Relaxed structures from a DFT study of S substituting for Sc at the Σ11 (113)[1-10] symmetric tilt grain boundary in L12 Al3Sc

They can include metastable forms and reference structures, such as a clean host or a free molecule. Learned potentials proposed many of the starting structures, and made any amorphous part.

A bicrystal and its third vector (Al132SSc43), relaxed in r2SCAN:
176
Lattice="11.5587 0 -0.0003 -2.8897 9.5839 0.002 -0.0007 0.0055 27.6829" pbc="T T T"
Al 4.333 4.71 0
Al 10.113 4.708 -0.001
Sc 1.446 4.84 0.001
Sc 7.222 4.84 -0.001
Al 0.031 9.571 0
Al 2.857 9.57 0
Al 5.81 9.573 0
Al 8.638 9.571 0.001
Al -0.01 2.578 1.355
Al 2.897 2.579 1.356
Al 5.769 2.579 1.355
Al 8.678 2.579 1.353
Al 1.445 7.41 1.387
Al 7.224 7.409 1.385
Sc -1.444 7.403 1.472
Sc 4.334 7.401 1.47
Sc 4.334 0.417 2.613
Sc 10.113 0.417 2.615
Al 1.444 0.471 2.56
Al 7.223 0.472 2.559
Al 0.009 5.196 2.554
Al 2.88 5.196 2.557
Al 5.789 5.195 2.555
Al 8.657 5.196 2.552
Sc 1.444 3.057 3.839
Al 4.334 3.053 3.811
Sc 7.224 3.054 3.837
Al 10.114 3.053 3.809
Al 5.779 7.846 3.85
Al 8.669 7.85 3.848
Al 2.889 7.849 3.856
Al 0.001 7.852 3.855
Sc -1.446 5.666 5.034
Sc 4.335 5.661 5.046
Al 7.225 5.669 5.048
Al 0.002 0.879 5.066
Al 2.89 0.88 5.071
Al 5.779 0.88 5.072
Al 8.666 0.878 5.067
Al 1.444 5.671 5.056
Al -0.002 3.498 6.308
Al 2.889 3.493 6.313
Al 5.78 3.492 6.312
Al 8.669 3.498 6.307
Al -1.445 8.275 6.309
Sc 1.446 8.289 6.317
Al 4.335 8.277 6.31
Sc 7.223 8.282 6.301
Sc 1.443 1.309 7.527
Sc 7.226 1.314 7.53
Al 10.114 1.321 7.526
Al 0.001 6.097 7.537
Al 2.892 6.094 7.545
Al 5.777 6.093 7.543
Al 8.669 6.098 7.534
Al 4.334 1.323 7.558
Al 1.454 3.913 8.805
Sc 4.334 3.93 8.803
Al 7.215 3.917 8.806
Sc 10.113 3.934 8.805
Al -0.02 8.717 8.763
Al 2.913 8.713 8.763
Al 5.786 8.715 8.758
Al 8.662 8.717 8.756
Al 0 1.752 9.984
Al 8.67 1.751 9.986
Al -1.447 6.532 10.022
Sc 1.45 6.545 10.01
Sc 7.219 6.545 10.009
Al 2.902 1.75 10.057
Al 5.766 1.749 10.062
Al 4.336 6.501 10.052
Sc -1.508 9.145 11.194
Sc 4.397 9.139 11.194
Al 1.449 9.187 11.158
Al 2.929 4.311 11.348
Al 0.025 4.391 11.286
Al 8.643 4.392 11.291
Al 7.224 9.14 11.263
Al 5.739 4.311 11.353
Al 1.467 2.181 12.446
Sc 10.116 2.218 12.366
Al 7.205 2.182 12.451
Al -0.016 7.005 12.471
Al 2.9 7.013 12.474
Al 5.789 7.004 12.489
Al 8.664 7 12.485
S 4.318 1.006 13.036
Al 8.71 0.075 13.832
Al 11.513 0.068 13.831
Sc 1.431 4.747 13.84
Sc 7.236 4.761 13.848
Al -1.446 4.885 13.838
Al 4.334 4.962 13.845
Al -0.342 9.358 13.894
Al 3.223 9.38 13.888
Al 1.402 2.182 15.208
Sc 4.334 2.192 15.171
Al 7.262 2.191 15.212
Al -0.004 6.984 15.214
Al 2.886 7.004 15.212
Al 5.764 7.047 15.191
Al 8.679 7.031 15.191
Sc 10.11 2.213 15.331
Al 0.014 4.393 16.402
Al 2.887 4.39 16.371
Al 5.774 4.404 16.366
Al 8.656 4.408 16.397
Al 1.442 9.142 16.446
Al 7.222 9.141 16.421
Sc -1.457 9.176 16.482
Sc 4.341 9.189 16.481
Al 4.332 6.542 17.643
Al 0.003 1.759 17.699
Al 2.891 1.761 17.665
Al 5.773 1.766 17.663
Al 8.662 1.764 17.698
Al -1.448 6.545 17.664
Sc 1.445 6.544 17.686
Sc 7.22 6.552 17.669
Al 1.446 3.929 18.891
Sc 4.331 3.94 18.868
Al 7.218 3.935 18.885
Sc 10.113 3.938 18.88
Al 0.002 8.725 18.918
Al 2.881 8.729 18.915
Al 5.781 8.726 18.916
Al 8.664 8.723 18.918
Sc 1.446 1.32 20.143
Al 4.332 1.331 20.138
Sc 7.218 1.324 20.141
Al 2.889 6.106 20.144
Al 5.777 6.105 20.141
Al 8.665 6.106 20.146
Al 10.111 1.329 20.157
Al -0.002 6.106 20.15
Al -0.001 3.509 21.376
Al 2.887 3.506 21.372
Al 5.777 3.507 21.371
Al 8.665 3.51 21.375
Al -1.447 8.288 21.373
Sc 1.443 8.298 21.375
Al 4.332 8.29 21.371
Sc 7.221 8.293 21.381
Al 0.001 0.89 22.614
Al 2.885 0.892 22.613
Al 5.78 0.891 22.611
Al 8.662 0.89 22.613
Sc -1.449 5.677 22.644
Al 1.443 5.681 22.631
Sc 4.333 5.676 22.637
Al 7.221 5.679 22.632
Sc 1.443 3.065 23.845
Sc 7.221 3.064 23.845
Al 0 7.86 23.832
Al 2.885 7.858 23.83
Al 5.778 7.859 23.831
Al 8.666 7.861 23.833
Al 4.333 3.066 23.871
Al 10.111 3.065 23.873
Sc 4.332 0.429 25.068
Sc 10.11 0.429 25.066
Al 1.443 0.482 25.122
Al 7.221 0.481 25.121
Al 0.008 5.206 25.129
Al 2.877 5.207 25.126
Al 5.787 5.206 25.126
Al 8.656 5.206 25.129
Sc -1.447 7.413 26.212
Sc 4.332 7.412 26.211
Al -0.011 2.589 26.329
Al 2.896 2.59 26.329
Al 5.768 2.59 26.328
Al 8.675 2.589 26.329
Al 1.443 7.42 26.296
Al 7.221 7.42 26.299

A bicrystal and its third vector (Al66SSc21), relaxed in r2SCAN:
88
Lattice="5.7793 0 0.0001 2.8897 9.5839 0.0027 0.0004 0.0078 27.6666" pbc="T T T"
Al 2.898 2.57 1.352
Al 5.77 2.57 1.352
Al 7.224 7.4 1.387
Sc 4.335 7.396 1.469
Sc 4.334 0.409 2.61
Al 1.445 0.464 2.562
Al 2.881 5.188 2.551
Al 5.788 5.188 2.551
Sc 1.445 3.047 3.836
Al 4.334 3.042 3.809
Al 2.887 7.84 3.851
Al 5.781 7.84 3.851
Sc 4.334 5.653 5.034
Al 7.224 5.663 5.05
Al 2.89 0.873 5.066
Al 5.778 0.873 5.066
Al 2.888 3.485 6.306
Al 5.78 3.485 6.306
Al 4.334 8.267 6.303
Sc 7.224 8.279 6.311
Sc 1.444 1.302 7.513
Al 4.334 1.32 7.547
Al 2.893 6.086 7.534
Al 5.776 6.086 7.534
Al 1.445 3.899 8.809
Sc 4.334 3.934 8.795
Al 2.899 8.706 8.753
Al 5.77 8.706 8.752
Al 2.904 1.751 10.028
Al 5.764 1.751 10.028
Al 4.334 6.5 10.041
Sc 7.224 6.533 9.999
Sc 4.335 9.113 11.166
Al 7.225 9.208 11.188
Al 2.918 4.313 11.33
Al 5.751 4.313 11.33
Al 1.445 2.2 12.435
Al 2.877 7.023 12.471
Al 5.793 7.023 12.471
S 4.332 1.296 12.978
Sc 1.445 4.783 13.83
Al 4.335 4.942 13.814
Al 3.056 9.443 13.878
Al 5.615 9.44 13.879
Al 1.445 2.22 15.226
Sc 4.335 2.189 15.249
Al 2.901 7 15.201
Al 5.768 6.998 15.202
Al 2.891 4.396 16.369
Al 5.78 4.396 16.37
Al 7.225 9.135 16.417
Sc 4.335 9.183 16.467
Al 2.886 1.758 17.678
Al 5.784 1.758 17.678
Al 4.335 6.546 17.654
Sc 7.225 6.547 17.665
Al 1.446 3.928 18.873
Sc 4.335 3.937 18.858
Al 2.886 8.723 18.904
Al 5.785 8.724 18.904
Sc 1.446 1.318 20.131
Al 4.335 1.331 20.137
Al 2.891 6.102 20.132
Al 5.779 6.102 20.132
Al 2.89 3.505 21.36
Al 5.78 3.505 21.36
Al 4.335 8.285 21.353
Sc 7.225 8.292 21.36
Al 2.887 0.89 22.597
Al 5.783 0.89 22.597
Sc 4.335 5.673 22.625
Al 7.225 5.679 22.616
Sc 1.446 3.061 23.829
Al 2.885 7.855 23.812
Al 5.785 7.855 23.812
Al 4.335 3.062 23.855
Sc 4.335 0.426 25.05
Al 1.446 0.479 25.102
Al 2.881 5.204 25.111
Al 5.79 5.204 25.111
Sc 4.335 7.412 26.193
Al 2.899 2.586 26.312
Al 5.771 2.586 26.312
Al 7.225 7.416 26.281
Al 4.335 4.703 27.664
Sc 7.224 4.837 27.665
Al 5.809 9.572 27.665
Al 8.639 9.572 27.665
